Relaxed structures from a DFT study of Hf(NMe2)4 adsorbed on amorphous InGaZnO4 with 6.9 OH per nm²

They can include metastable forms and reference structures, such as a clean host or a free molecule. Learned potentials proposed many of the starting structures, and made any amorphous part.

A slab (C8Ga12H38HfIn12N4O55Zn12), relaxed in r2SCAN+rVV10 with the first 49 atoms held:
142
Lattice="10.829 0 0 0.3179 10.7511 0 0 0 36" pbc="T T F"
H 6.159 1.301 5.038
H 9.985 6.903 5
O 6.706 1.677 5.732
H 1.831 8.44 5.737
O 10.09 6.826 5.95
O 8.868 9.608 6.05
H 6.772 5.285 6.134
O 2.513 8.651 6.381
H 3.297 10.146 6.561
Zn 3.717 7.121 6.902
Zn 6.086 3.032 7.03
O 6.423 4.947 6.963
O 2.601 5.678 7.016
In 7.698 0.346 7.124
Zn 0.766 6.134 7.088
Ga 9.493 8.29 7.071
O 3.888 10.652 7.162
O 5.386 7.717 7.442
O 4.489 2.702 8.114
O 0.259 7.92 8.051
O 1.716 3.176 8.243
Zn 1.709 9.127 8.236
Ga 4.83 9.322 8.173
O 7.258 2.042 8.269
In 2.622 1.39 8.402
H 9.552 5.044 8.396
O 10.501 5.272 8.447
O 8.415 7.617 8.45
O 6.345 10.305 8.376
In 3.377 4.463 8.578
In 6.727 6.307 8.645
O 9.246 10.389 8.787
O 0.994 0.127 8.881
O 3.435 8.629 9.243
In 5.629 1.426 9.6
O 8.09 4.944 9.619
O 4.987 5.459 9.582
Ga 10.218 0.599 9.681
O 9.913 2.411 9.734
Zn 8.079 2.971 9.749
In 10.23 7.105 9.838
In 7.68 9.351 9.783
In 0.573 3.853 9.89
O 3.678 0.929 10.12
O 2.184 5.177 10.183
Zn 4.381 7.154 10.381
O 6.287 7.765 10.385
O 6.467 2.804 10.964
Zn 2.419 8.977 10.968
O 0.558 8.513 10.874
O 6.569 0.065 10.978
O 1.534 2.357 11.116
O 10.399 5.547 11.209
Zn 5.673 4.565 11.295
Ga 8.678 4.991 11.43
O 9.96 0.342 11.522
O 8.754 8.319 11.481
Ga 2.887 1.191 11.862
O 3.31 7.323 11.902
Ga 7.093 7.542 12.068
Ga 10.282 9.338 12.09
O 8.915 3.325 12.19
O 7.185 5.718 12.231
In 2.326 5.427 12.278
O 3.057 10.11 12.311
In 10.753 2.181 12.455
In 6.518 1.242 12.61
O 4.296 4.637 12.694
O 4.433 1.665 12.886
Zn 4.096 8.626 13.154
O 6.003 8.388 13.252
O 1.63 1.329 13.452
O 0.995 4.065 13.515
Ga 4.725 3.243 13.792
O 1.312 6.595 13.77
O 10.78 9.598 13.843
O 6.599 2.928 13.995
Ga 8.399 3.368 13.99
O 7.699 10.737 14.071
H 1.82 7.289 14.235
Zn 1.872 10.303 14.207
O 9.7 2.079 14.389
O 9.122 4.916 14.615
Zn 9.195 0.281 14.698
Ga 0.199 5.357 14.717
O 2.913 8.727 14.73
Ga 6.917 9.174 14.665
H 6.145 5.665 14.752
O 8.274 7.977 14.919
In 1.59 2.576 15.083
O 3.645 3.234 15.308
Zn 10.232 8.442 15.318
H 3.46 8.87 15.515
O 6.568 5.657 15.619
H 4.236 6.558 15.626
Ga 8.457 6.303 15.703
O 10.384 6.677 15.914
O 1.466 0.698 16.028
H 3.839 3.927 16.013
O 5.67 9.339 15.986
H 7.488 1.588 16.144
O 0.831 4.196 16.171
H 2.591 6.158 16.157
H 5.594 10.247 16.296
O 10.026 10.133 16.377
H 0.658 0.468 16.511
C 3.613 6.355 16.497
H 8.432 2.977 16.7
H 5.117 1.395 16.782
H 0.227 4.149 16.917
C 7.682 2.239 17.009
H 3.575 7.273 17.104
H 9.353 10.092 17.061
N 4.134 5.229 17.265
N 6.466 2.87 17.458
Hf 6.164 4.861 17.59
N 8.059 6.085 17.639
H 7.008 7.932 17.613
C 5.43 1.892 17.714
H 8.145 1.624 17.799
H 2.248 4.54 17.924
H 4.537 2.359 18.132
H 8.723 8.061 18.057
H 9.23 4.401 18.155
C 7.82 7.442 18.161
C 3.191 4.906 18.338
H 10.075 5.96 18.286
H 5.77 1.123 18.424
C 9.116 5.453 18.438
H 2.962 5.795 18.942
H 3.603 4.151 19.009
H 7.564 7.401 19.224
H 8.852 5.477 19.5
N 6.034 5.015 19.642
H 5.096 6.9 19.569
H 6.927 3.181 20.129
C 5.453 6.165 20.299
C 6.491 4.052 20.621
H 4.594 5.882 20.927
H 6.172 6.676 20.96
H 5.664 3.703 21.261
H 7.251 4.478 21.297

A slab (C8Ga12H38HfIn12N4O55Zn12), relaxed in r2SCAN+rVV10 with the first 49 atoms held:
142
Lattice="10.829 0 0 0.3179 10.7511 0 0 0 36" pbc="T T F"
H 6.159 1.301 5.038
H 9.985 6.903 5
O 6.706 1.677 5.732
H 1.831 8.44 5.737
O 10.09 6.826 5.95
O 8.868 9.608 6.05
H 6.772 5.285 6.134
O 2.513 8.651 6.381
H 3.297 10.146 6.561
Zn 3.717 7.121 6.902
Zn 6.086 3.032 7.03
O 6.423 4.947 6.963
O 2.601 5.678 7.016
In 7.698 0.346 7.124
Zn 0.766 6.134 7.088
Ga 9.493 8.29 7.071
O 3.888 10.652 7.162
O 5.386 7.717 7.442
O 4.489 2.702 8.114
O 0.259 7.92 8.051
O 1.716 3.176 8.243
Zn 1.709 9.127 8.236
Ga 4.83 9.322 8.173
O 7.258 2.042 8.269
In 2.622 1.39 8.402
H 9.552 5.044 8.396
O 10.501 5.272 8.447
O 8.415 7.617 8.45
O 6.345 10.305 8.376
In 3.377 4.463 8.578
In 6.727 6.307 8.645
O 9.246 10.389 8.787
O 0.994 0.127 8.881
O 3.435 8.629 9.243
In 5.629 1.426 9.6
O 8.09 4.944 9.619
O 4.987 5.459 9.582
Ga 10.218 0.599 9.681
O 9.913 2.411 9.734
Zn 8.079 2.971 9.749
In 10.23 7.105 9.838
In 7.68 9.351 9.783
In 0.573 3.853 9.89
O 3.678 0.929 10.12
O 2.184 5.177 10.183
Zn 4.381 7.154 10.381
O 6.287 7.765 10.385
O 6.467 2.804 10.964
Zn 2.419 8.977 10.968
O 0.558 8.52 10.866
O 6.565 0.066 10.972
O 1.546 2.364 11.142
O 10.404 5.543 11.204
Zn 5.663 4.56 11.276
Ga 8.685 4.983 11.426
O 9.966 0.343 11.524
O 8.762 8.312 11.458
Ga 2.909 1.2 11.877
O 3.286 7.312 11.899
Ga 7.111 7.54 12.053
Ga 10.278 9.337 12.089
O 8.93 3.339 12.225
O 7.194 5.717 12.218
In 2.294 5.422 12.287
O 3.066 10.111 12.316
In 10.752 2.175 12.464
In 6.529 1.231 12.612
O 4.295 4.648 12.682
O 4.446 1.711 12.9
O 5.995 8.397 13.2
Zn 4.09 8.601 13.159
O 1.598 1.286 13.48
O 0.952 4.052 13.512
Ga 4.823 3.303 13.804
O 1.246 6.569 13.808
O 10.775 9.528 13.844
O 6.657 2.863 14.017
Ga 8.434 3.373 14.029
O 7.796 10.692 13.988
H 5.935 5.847 14.187
Zn 1.853 10.234 14.159
H 1.753 7.269 14.268
O 9.727 2.086 14.434
Ga 6.937 9.186 14.587
O 9.096 4.957 14.713
O 2.892 8.671 14.724
Zn 9.219 0.289 14.767
Ga 0.189 5.323 14.793
O 8.233 7.867 14.77
In 1.612 2.568 15.067
O 6.164 5.592 15.09
O 3.704 3.218 15.308
Zn 10.101 8.372 15.301
Ga 7.862 6.184 15.474
H 3.446 8.793 15.507
H 3.741 4.032 15.828
O 5.62 9.504 15.803
O 1.371 0.698 16.07
O 10.572 6.714 16.102
O 0.994 4.208 16.16
H 5.747 10.356 16.229
H 2.226 6.617 16.431
O 9.859 10.016 16.396
H 10.709 10.377 16.691
H 1.987 0.505 16.785
H 9.081 3.37 16.994
H 0.563 4.138 17.073
N 8.008 6.262 17.401
C 2.61 6.667 17.448
H 6.533 7.822 17.389
H 3.214 7.586 17.538
H 8.209 8.39 17.489
H 7.263 4.281 17.618
H 3.316 5.827 17.59
H 10.177 2.18 17.689
H 6.051 5.542 17.839
C 7.521 7.603 17.812
C 9.567 3.067 17.924
C 7.099 5.278 18.022
Hf 10.363 6.205 18.06
N 10.396 4.144 18.445
N 1.539 6.643 18.42
H 8.795 2.755 18.639
H 7.451 7.65 18.901
H 10.441 9.067 18.98
H 7.259 5.244 19.106
H 1.011 2.839 19.291
C 0.348 3.669 19.581
C 2.102 6.876 19.736
N 9.803 7.218 19.739
H 2.635 7.839 19.783
C 9.979 8.644 19.878
H 0.97 4.467 19.988
H 2.839 6.101 20.006
H 9.022 9.168 20.029
H 10.526 3.297 20.385
H 1.322 6.882 20.499
H 10.626 8.891 20.735
H 9.108 5.539 20.789
C 9.206 6.622 20.91
H 8.2 7.025 21.117
H 9.813 6.801 21.813

A slab (C8Ga12H38HfIn12N4O55Zn12), relaxed in r2SCAN+rVV10 with the first 49 atoms held:
142
Lattice="10.829 0 0 0.3179 10.7511 0 0 0 36" pbc="T T F"
H 6.159 1.301 5.038
H 9.985 6.903 5
O 6.706 1.677 5.732
H 1.831 8.44 5.737
O 10.09 6.826 5.95
O 8.868 9.608 6.05
H 6.772 5.285 6.134
O 2.513 8.651 6.381
H 3.297 10.146 6.561
Zn 3.717 7.121 6.902
Zn 6.086 3.032 7.03
O 6.423 4.947 6.963
O 2.601 5.678 7.016
In 7.698 0.346 7.124
Zn 0.766 6.134 7.088
Ga 9.493 8.29 7.071
O 3.888 10.652 7.162
O 5.386 7.717 7.442
O 4.489 2.702 8.114
O 0.259 7.92 8.051
O 1.716 3.176 8.243
Zn 1.709 9.127 8.236
Ga 4.83 9.322 8.173
O 7.258 2.042 8.269
In 2.622 1.39 8.402
H 9.552 5.044 8.396
O 10.501 5.272 8.447
O 8.415 7.617 8.45
O 6.345 10.305 8.376
In 3.377 4.463 8.578
In 6.727 6.307 8.645
O 9.246 10.389 8.787
O 0.994 0.127 8.881
O 3.435 8.629 9.243
In 5.629 1.426 9.6
O 8.09 4.944 9.619
O 4.987 5.459 9.582
Ga 10.218 0.599 9.681
O 9.913 2.411 9.734
Zn 8.079 2.971 9.749
In 10.23 7.105 9.838
In 7.68 9.351 9.783
In 0.573 3.853 9.89
O 3.678 0.929 10.12
O 2.184 5.177 10.183
Zn 4.381 7.154 10.381
O 6.287 7.765 10.385
O 6.467 2.804 10.964
Zn 2.419 8.977 10.968
O 0.563 8.552 10.797
O 6.568 0.073 10.977
O 1.513 2.343 11.231
O 10.396 5.519 11.201
Zn 5.654 4.567 11.298
Ga 8.694 4.915 11.433
O 8.781 8.267 11.425
O 9.937 0.372 11.507
Ga 2.915 1.223 11.872
O 3.366 7.371 11.95
Ga 7.137 7.465 12.005
Ga 10.255 9.359 12.017
O 7.194 5.652 12.206
O 8.882 3.281 12.287
In 2.312 5.446 12.285
O 3.077 10.14 12.298
In 6.652 1.354 12.56
In 10.719 2.126 12.591
O 4.239 4.571 12.648
O 4.47 1.627 12.928
O 6.175 8.25 13.289
Zn 4.198 8.669 13.271
O 0.843 4.051 13.554
O 1.584 1.304 13.679
O 1.277 6.562 13.74
O 10.884 9.492 13.678
Ga 4.71 3.238 13.808
O 7.579 0.056 13.892
Zn 1.855 10.177 13.924
O 6.58 2.973 14.038
Ga 8.38 3.471 14.109
H 1.761 7.294 14.186
H 4.638 0.191 14.367
Ga 6.842 9.445 14.518
O 9.657 2.172 14.588
H 6.5 6.005 14.552
Ga 10.894 5.455 14.697
O 2.729 8.609 14.705
O 9.018 5.024 14.759
O 5.104 10.077 14.792
In 1.361 2.687 15.208
Zn 10.259 8.686 15.21
O 3.564 3.245 15.291
Zn 8.678 0.724 15.392
O 6.581 6.179 15.497
H 3.172 8.769 15.543
O 10.175 6.929 15.702
H 3.666 4.041 15.827
O 7.971 8.708 15.781
Ga 8.323 6.542 15.924
O 0.919 4.542 16.187
H 5.648 0.779 16.449
O 10.144 10.148 16.466
O 1.067 1.261 16.684
H 6.294 2.405 16.681
H 10.948 10.663 16.706
H 0.41 4.553 17.003
H 5.336 9.448 17.013
N 7.654 0.839 17.139
C 6.293 1.384 17.085
H 1.833 1.166 17.258
H 8.454 2.775 17.512
N 8.316 6.879 17.85
Hf 8.293 9.399 17.755
H 6.208 6.738 17.942
H 9.495 1.435 18.027
C 8.458 1.766 17.955
H 5.848 1.418 18.089
H 10.388 6.559 18.076
C 5.233 9.37 18.096
H 0.442 8.554 18.227
H 4.665 8.452 18.315
H 4.612 10.22 18.423
H 7.057 5.274 18.457
C 7.083 6.373 18.476
H 9.379 5.196 18.614
C 9.454 6.295 18.569
N 6.519 9.349 18.766
H 8.047 1.863 18.97
C 11.089 9.134 19.133
H 0.925 10.013 19.102
N 9.703 9.534 19.23
H 7.023 6.69 19.522
H 9.486 6.661 19.602
H 0.569 8.521 19.992
C 6.324 9.207 20.195
H 5.638 8.375 20.41
C 9.494 10.335 20.421
H 8.169 0.004 20.451
H 9.88 0.429 20.455
H 5.881 10.11 20.643
H 7.262 8.996 20.707
H 9.641 9.75 21.342
